Relaxed crystal structures

LiSr2AlSi2 (Pmc21), relaxed in r2SCAN:
{"group": "Pmc2_1", "cell": {"a": 4.452, "b": 8.339, "c": 7.627}, "sites": [["Sr", "2a", 0, 0.9435, 0.014], ["Sr", "2b", 0.5, 0.5664, 1.0034], ["Al", "2a", 0, 0.3288, 0.1512], ["Li", "2b", 0.5, 0.2047, 0.8689], ["Si", "2a", 0, 0.632, 0.3007], ["Si", "2b", 0.5, 0.1635, 0.2194]]}

LiSr2AgSb2 (Pmmn), relaxed in r2SCAN:
{"group": "Pmmn", "origin": 2, "cell": {"a": 8.61, "b": 4.776, "c": 8.27}, "sites": [["Sr", "4f", -0.0048, 0.25, 0.7557], ["Ag", "2a", 0.25, 0.25, 0.0844], ["Li", "2b", 0.25, 0.75, 0.5797], ["Sb", "2a", 0.25, 0.25, 0.4226], ["Sb", "2b", 0.25, 0.75, 0.9092]]}

LiSr2CuP2 (Pmmn), relaxed in r2SCAN:
{"group": "Pmmn", "origin": 2, "cell": {"a": 8.294, "b": 4.216, "c": 7.359}, "sites": [["Sr", "4f", -0.0023, 0.25, 0.7562], ["Cu", "2a", 0.25, 0.25, 0.0818], ["Li", "2b", 0.25, 0.75, 0.5798], ["P", "2a", 0.25, 0.25, 0.4075], ["P", "2b", 0.25, 0.75, 0.9225]]}
